Relaxed surfaces of Hf2ZnN (P63/mmc)

Miller indices refer to the conventional cell with roughly a = 3.2 Å, c = 13.9 Å. A slab's termination, or an adsorbate's site, needn't be the most stable one. Unless it was free, the lattice is the bulk crystal's, which may come from another functional.

A (0001) slab (4 Hf, 2 N and 2 Zn atoms), relaxed in r2SCAN+rVV10 with the first 3 atoms held:
8
Lattice="3.212 0 0 -1.606 2.7817 0 0 0 26.5663" pbc="T T F"
N 0 0 10.944
Hf 1.606 0.927 12.179
Zn 0 1.854 14.387
Zn 1.606 0.927 7.553
Hf 0 1.854 9.673
Hf 1.606 0.927 16.599
N 0 0 17.804
Hf 0 1.854 19.083

A (10-10) slab (16 Hf, 8 N and 8 Zn atoms), relaxed in r2SCAN+rVV10:
32
Lattice="3.212 0 0 0 13.7741 0 0 0 27.0541" pbc="T T F"
Hf 0 8.119 8.633
Hf 0 12.542 8.633
Zn 1.606 10.331 9.178
N 1.606 0.125 9.279
N 1.606 6.762 9.279
Hf 0 1.261 10.304
Hf 0 5.626 10.304
Hf 1.606 8.068 11.216
Zn 0 10.331 11.222
Hf 1.606 12.593 11.216
Zn 1.606 3.444 11.328
N 0 0.091 12.121
N 0 6.796 12.121
Hf 1.606 1.247 13.133
Hf 1.606 5.64 13.133
Zn 1.606 10.331 13.265
Zn 0 3.444 13.789
Hf 0 8.134 13.921
Hf 0 12.527 13.921
N 1.606 6.978 14.933
N 1.606 13.683 14.933
Zn 0 10.331 15.726
Hf 0 1.181 15.838
Zn 1.606 3.444 15.832
Hf 0 5.706 15.838
Hf 1.606 8.148 16.75
Hf 1.606 12.514 16.75
N 0 7.012 17.775
N 0 13.649 17.775
Zn 0 3.444 17.876
Hf 1.606 1.232 18.421
Hf 1.606 5.655 18.421

A (10-11) slab (32 Hf, 16 N and 16 Zn atoms), relaxed in r2SCAN+rVV10:
64
Lattice="3.212 0 0 0 28.1044 0 0 0 25.9067" pbc="T T F"
N 0 0.082 7.822
Hf 0 22.054 8.335
Hf 1.606 8.087 8.398
Hf 1.606 1.048 8.632
N 1.606 20.622 8.744
N 0 6.638 8.761
Hf 0 15.1 8.769
Hf 0 26.544 9.044
Hf 1.606 12.514 9.126
Zn 1.606 24.214 9.14
Zn 0 10.201 9.365
Hf 1.606 5.319 9.537
Hf 0 19.314 9.545
Zn 0 2.999 10.129
Zn 1.606 17.023 10.137
N 1.606 27.622 10.171
N 0 13.59 10.269
Hf 0 7.542 10.918
Hf 1.606 21.566 10.878
Zn 0 23.83 11.099
Zn 1.606 9.77 11.348
Hf 0 0.477 11.429
Hf 1.606 14.555 11.451
N 1.606 6.123 11.56
N 0 20.155 11.558
Hf 1.606 25.985 11.743
Hf 0 11.98 11.788
Hf 0 4.785 12.32
Hf 1.606 18.827 12.333
Zn 1.606 2.492 12.554
Zn 0 16.533 12.721
N 0 26.972 12.914
N 1.606 12.982 12.993
Zn 1.606 23.421 13.186
Zn 0 9.358 13.352
Hf 1.606 7.065 13.587
Hf 0 21.126 13.574
Hf 1.606 27.974 14.119
Hf 0 13.969 14.163
N 0 5.726 14.347
N 1.606 19.799 14.349
Hf 1.606 11.373 14.478
Hf 0 25.399 14.456
Zn 0 2.079 14.559
Zn 1.606 16.124 14.808
Hf 1.606 4.307 14.989
Hf 0 18.388 15.028
N 1.606 26.364 15.638
N 0 12.332 15.735
Zn 1.606 8.851 15.778
Zn 0 22.931 15.77
Hf 0 6.53 16.37
Hf 1.606 20.64 16.362
Zn 1.606 1.649 16.542
Zn 0 15.74 16.767
Hf 0 27.44 16.78
Hf 1.606 13.41 16.863
N 1.606 5.211 17.146
Hf 1.606 24.854 17.138
N 0 19.332 17.163
Hf 0 10.802 17.275
Hf 0 3.763 17.508
Hf 1.606 17.9 17.572
N 1.606 11.767 18.085

A (20-21) slab (32 Hf, 16 N and 16 Zn atoms), relaxed in r2SCAN+rVV10 with the first 28 atoms held:
64
Lattice="3.212 0 0 1.606 27.6883 0 0 0 27.9245" pbc="T T F"
Hf 1.606 25.714 11.651
Zn 1.606 9.626 11.891
N 3.212 19.998 12.006
Zn 3.212 2.681 12.122
Hf 1.606 14.282 12.361
Hf 3.212 7.336 12.592
N 3.212 26.85 12.698
Hf 1.606 18.675 12.805
Hf 3.212 11.73 13.035
Zn 1.606 23.331 13.275
N 1.606 6.014 13.39
Zn 3.212 16.385 13.505
Hf 3.212 0.298 13.745
Hf 3.212 21.041 13.975
N 1.606 12.866 14.082
Hf 3.212 4.691 14.188
Hf 3.212 25.434 14.419
Zn 3.212 9.347 14.659
N 1.606 19.718 14.774
Zn 1.606 2.401 14.889
Hf 3.212 14.002 15.129
Hf 1.606 7.057 15.359
N 1.606 26.57 15.466
Hf 3.212 18.396 15.572
Hf 1.606 11.45 15.803
Zn 3.212 23.051 16.042
N 3.212 5.734 16.158
Zn 1.606 16.106 16.273
Hf 3.212 12.217 7.754
N 1.606 13.472 8.457
Hf 3.212 21.554 8.599
N 1.606 20.165 9.136
Hf 3.212 25.958 9.053
Zn 1.606 23.719 9.199
Zn 3.212 9.799 9.293
Hf 3.212 14.538 9.602
Hf 1.606 7.568 9.924
N 1.606 27.218 9.85
Hf 3.212 18.94 10.055
Hf 1.606 11.992 10.288
N 3.212 6.225 10.52
Zn 1.606 16.644 10.781
Hf 1.606 0.549 10.987
Hf 1.606 21.285 11.192
Zn 3.212 23.527 11.165
N 3.212 13.172 11.32
Hf 1.606 4.985 11.447
Hf 3.212 27.676 16.52
Hf 1.606 20.765 16.712
N 3.212 12.546 16.905
Zn 3.212 2.185 16.99
Hf 1.606 4.435 16.966
Hf 1.606 25.163 17.175
Zn 1.606 8.988 17.261
N 3.212 19.546 17.638
Hf 1.606 13.694 17.795
Hf 3.212 6.738 18.123
Zn 3.212 15.932 18.24
Hf 1.606 18.203 18.249
N 3.212 26.174 18.319
Zn 1.606 1.976 18.95
N 1.606 5.523 19.039
Hf 1.606 27.429 19.119
Hf 3.212 4.13 19.562

A (0001) slab (12 Hf, 6 N and 6 Zn atoms), relaxed in r2SCAN+rVV10 with the first 9 atoms held:
24
Lattice="5.5634 0 0 2.7817 4.8181 0 0 0 26.5663" pbc="T T F"
N 0 0 10.944
N 2.782 1.606 10.944
N 5.563 3.212 10.944
Hf 3.709 0 12.179
Hf 0.927 1.606 12.179
Hf 3.709 3.212 12.179
Zn 1.854 0 14.387
Zn 4.636 1.606 14.387
Zn 1.854 3.212 14.387
Zn 4.557 0 7.464
Zn 6.067 2.34 7.464
Zn 3.285 2.478 7.464
Hf 1.854 0 9.627
Hf 4.636 1.606 9.686
Hf 1.854 3.212 9.686
Hf 3.709 0 16.598
Hf 0.927 1.606 16.598
Hf 3.709 3.212 16.598
N 5.563 0 17.8
N 2.782 1.607 17.8
N 5.564 3.211 17.8
Hf 1.854 0 19.078
Hf 4.636 1.606 19.08
Hf 1.854 3.212 19.08
